Relaxed surfaces of TaAl3 (I4/mmm)

Miller indices refer to the conventional cell with roughly a = 3.8 Å, c = 8.5 Å. A slab's termination, or an adsorbate's site, needn't be the most stable one. Unless it was free, the lattice is the bulk crystal's, which may come from another functional.

A (112) slab (12 Al and 4 Ta atoms), relaxed in RPBE:
16
Lattice="5.1079 0 0 0 5.4919 0 0 0 21.8462" pbc="T T F"
Al 0.002 2.746 7.18
Al 2.552 1.321 7.428
Al 2.552 4.171 7.428
Ta 5.054 0 7.56
Al 1.053 1.377 9.747
Ta 3.618 2.746 9.712
Al 1.053 4.115 9.747
Al 3.585 0 9.804
Al 2.202 2.746 12.042
Ta 2.169 0 12.134
Al 4.734 1.369 12.099
Al 4.734 4.123 12.099
Ta 0.733 2.746 14.287
Al 3.235 1.425 14.418
Al 3.235 4.067 14.418
Al 0.677 0 14.666

A (112) slab with H added as an adsorbate (12 Al, 1 H and 4 Ta atoms), relaxed in RPBE with the first 8 atoms held:
17
Lattice="5.1079 0 0 0 5.4919 0 0 0 21.8462" pbc="T T F"
Al 0.002 2.746 5.93
Al 2.552 1.321 6.178
Al 2.552 4.171 6.178
Ta 5.054 0 6.31
Al 1.053 1.377 8.497
Ta 3.618 2.746 8.462
Al 1.053 4.115 8.497
Al 3.585 0 8.554
Al 4.705 1.373 10.837
Al 2.188 2.746 10.781
Al 4.741 4.12 10.807
Ta 2.157 0.003 10.926
Ta 0.77 2.821 13.04
Al 3.314 4.089 13.087
Al 3.249 1.451 13.223
Al 0.619 0.068 13.381
H 1.404 4.062 14.345
